Relaxed point defects in BGa3As4 (Pmn21)

Each is one defect in a periodic cell, named by the atoms that it adds and removes. Nearby atoms may have rearranged, and its site needn't be the most stable one. Unless it was free, the lattice is the bulk crystal's, which may come from another functional.

One interstitial H atom (As32B8Ga24H, charge +1), loosely relaxed in r2SCAN:
65
Lattice="7.6701 6.6304 -6.335 7.6701 -6.6304 -6.335 -7.6701 6.6304 -6.335" pbc="T T T"
As 7.681 5.446 -16.921
Ga 5.766 4.454 -15.816
Ga 9.608 4.469 -15.837
As 3.814 1.196 -13.755
As 11.49 1.271 -13.772
As 3.815 7.826 -13.737
As 7.646 0.823 -13.398
As 1.71 4.529 -13.422
As 5.931 4.495 -13.378
As 9.377 4.506 -13.395
As 1.731 11.147 -13.401
Ga 1.893 2.198 -12.69
Ga 5.745 2.17 -12.677
Ga 9.534 2.175 -12.65
B 7.65 5.48 -12.694
Ga 3.822 5.625 -12.677
Ga 1.888 8.82 -12.673
B 0.039 12.134 -12.695
As 7.643 -1.173 -10.592
As -0.024 5.462 -10.605
As 7.667 5.451 -10.589
As 3.826 -0.803 -10.221
As 11.532 -0.798 -10.173
As -2.118 2.146 -10.219
As 2.098 2.132 -10.242
As 5.545 2.133 -10.231
As 9.772 2.133 -10.217
As 3.83 5.817 -10.205
As -2.122 8.763 -10.216
As 2.103 8.767 -10.228
Ga 1.916 4.471 -9.577
Ga 5.719 -2.162 -9.511
Ga 9.581 -2.164 -9.547
Ga -0.01 1.012 -9.519
Ga 7.654 1.023 -9.513
B 3.821 1.158 -9.529
B 11.502 1.17 -9.505
Ga -1.955 4.482 -9.516
Ga 5.739 4.465 -9.532
Ga 9.598 4.472 -9.512
Ga -0.005 7.646 -9.516
B 3.831 7.784 -9.541
As 3.818 1.21 -7.422
As 7.667 -5.794 -7.058
As 5.937 -2.094 -7.07
As -0.047 0.798 -7.066
As 7.652 0.849 -7.06
As 1.426 4.367 -7.142
As -1.816 4.513 -7.064
As 6.027 4.487 -7.088
H 2.631 5.011 -6.483
B 7.658 -1.112 -6.376
Ga 3.817 -0.995 -6.352
B -0.124 5.504 -6.355
Ga 5.782 -4.412 -6.333
Ga 1.855 2.08 -6.321
Ga -1.928 2.179 -6.339
Ga 5.743 2.168 -6.316
Ga -3.881 5.646 -6.338
Ga 4.279 5.894 -6.224
As 3.819 -0.806 -3.901
As -2.117 2.135 -3.897
As 2.1 2.13 -3.893
Ga -0.014 1.012 -3.178
B 3.824 1.148 -3.192

One interstitial H atom (As32B8Ga24H, charge -1), loosely relaxed in r2SCAN:
65
Lattice="7.6701 6.6304 -6.335 7.6701 -6.6304 -6.335 -7.6701 6.6304 -6.335" pbc="T T T"
As 7.704 5.43 -16.925
Ga 5.772 4.442 -15.847
Ga 9.63 4.437 -15.847
B 3.867 7.755 -15.847
As 11.526 1.193 -13.743
As 3.874 7.78 -13.736
As 1.784 4.513 -13.395
As 5.984 4.484 -13.403
As 9.358 4.478 -13.405
As 1.736 11.104 -13.387
As 7.709 0.805 -13.35
Ga 2.016 2.214 -12.728
Ga 5.8 2.151 -12.676
Ga 3.866 5.538 -12.731
B 7.678 5.474 -12.696
Ga 1.938 8.762 -12.657
Ga 9.599 2.165 -12.649
As 7.749 -1.244 -10.558
As 7.692 5.425 -10.584
As -0.005 5.428 -10.511
As 2.142 2.102 -10.254
As 3.866 5.793 -10.253
As 3.867 -0.839 -10.217
As 11.551 -0.827 -10.24
As -2.083 2.112 -10.21
As 5.582 2.101 -10.224
As 9.799 2.101 -10.203
As 2.131 8.727 -10.212
As -2.082 8.751 -10.245
Ga 5.781 -2.173 -9.499
Ga 0.03 0.994 -9.516
Ga 7.683 0.956 -9.501
B 3.855 1.125 -9.516
Ga 1.984 4.431 -9.54
Ga 5.756 4.45 -9.519
Ga 9.619 4.438 -9.496
Ga 0.01 7.616 -9.461
B 3.86 7.75 -9.519
Ga 9.718 -2.23 -9.449
Ga -1.917 4.441 -9.445
As 3.881 1.165 -7.406
As -3.772 7.751 -7.436
As 5.845 -2.157 -7.052
As 0.031 0.806 -7.057
As 1.749 4.486 -7.078
As 5.945 4.587 -7.08
As 7.746 -5.787 -7.048
As 7.66 0.875 -7.049
As -1.711 4.47 -7.016
Ga 3.766 -1.069 -6.365
Ga 5.805 2.274 -6.378
B 7.704 5.506 -6.364
Ga 5.812 -4.483 -6.32
Ga -1.872 2.139 -6.327
Ga 1.947 2.15 -6.349
B 0.025 5.463 -6.336
Ga -3.819 5.589 -6.336
Ga 3.834 5.644 -6.347
B 6.818 -0.679 -5.984
H 5.873 -0.109 -5.471
As 3.847 -0.869 -3.899
As -2.088 2.113 -3.877
As 2.144 2.089 -3.911
Ga 0.029 0.992 -3.17
B 3.868 1.102 -3.215

One interstitial H atom (As32B8Ga24H, atomic moments summing to 0.5 μB), loosely relaxed in r2SCAN:
65
Lattice="7.6701 6.6304 -6.335 7.6701 -6.6304 -6.335 -7.6701 6.6304 -6.335" pbc="T T T"
As 7.678 5.449 -16.91
Ga 5.746 4.472 -15.816
Ga 9.607 4.478 -15.828
B 3.841 7.806 -15.824
As 3.819 1.207 -13.756
As 11.517 1.262 -13.748
As 3.824 7.835 -13.72
As 7.66 0.819 -13.39
As 1.711 4.536 -13.42
As 5.921 4.484 -13.372
As 9.378 4.506 -13.383
As 1.734 11.152 -13.388
Ga 1.898 2.201 -12.695
Ga 5.751 2.161 -12.673
Ga 9.565 2.17 -12.655
B 7.64 5.462 -12.683
Ga 3.821 5.632 -12.656
Ga 1.89 8.825 -12.665
B 0.054 12.141 -12.685
As 7.647 -1.181 -10.595
As -0.028 5.478 -10.618
As 7.656 5.453 -10.576
As 2.099 2.125 -10.252
As 3.826 -0.796 -10.22
As 11.545 -0.773 -10.189
As 5.55 2.141 -10.225
As 9.779 2.138 -10.211
As -2.109 2.155 -10.21
As 3.812 5.813 -10.175
As -2.12 8.775 -10.221
As 2.105 8.775 -10.219
Ga 1.873 4.453 -9.575
Ga 5.719 -2.156 -9.506
Ga 9.613 -2.13 -9.548
Ga -0.005 1.014 -9.505
Ga 7.658 1.02 -9.518
B 3.826 1.163 -9.524
Ga -1.949 4.492 -9.511
Ga 5.734 4.473 -9.494
Ga 9.592 4.477 -9.5
Ga -0.005 7.655 -9.511
B 3.829 7.79 -9.515
As 3.821 1.23 -7.416
As 1.287 4.274 -7.218
As 5.937 -2.089 -7.066
As -0.044 0.776 -7.051
As 7.654 0.858 -7.064
As -1.829 4.521 -7.059
As 6.049 4.523 -7.061
As 7.671 -5.788 -7.05
H 2.793 4.879 -6.709
B 7.656 -1.101 -6.384
B -0.126 5.493 -6.362
Ga 5.779 -4.413 -6.327
Ga 3.817 -0.979 -6.349
Ga 1.842 2.084 -6.323
Ga -1.912 2.186 -6.331
Ga 5.758 2.204 -6.326
Ga -3.887 5.644 -6.344
Ga 4.138 5.771 -6.277
As 3.814 -0.8 -3.895
As -2.116 2.138 -3.889
As 2.101 2.151 -3.893
Ga -0.008 1.021 -3.17
B 3.824 1.161 -3.194
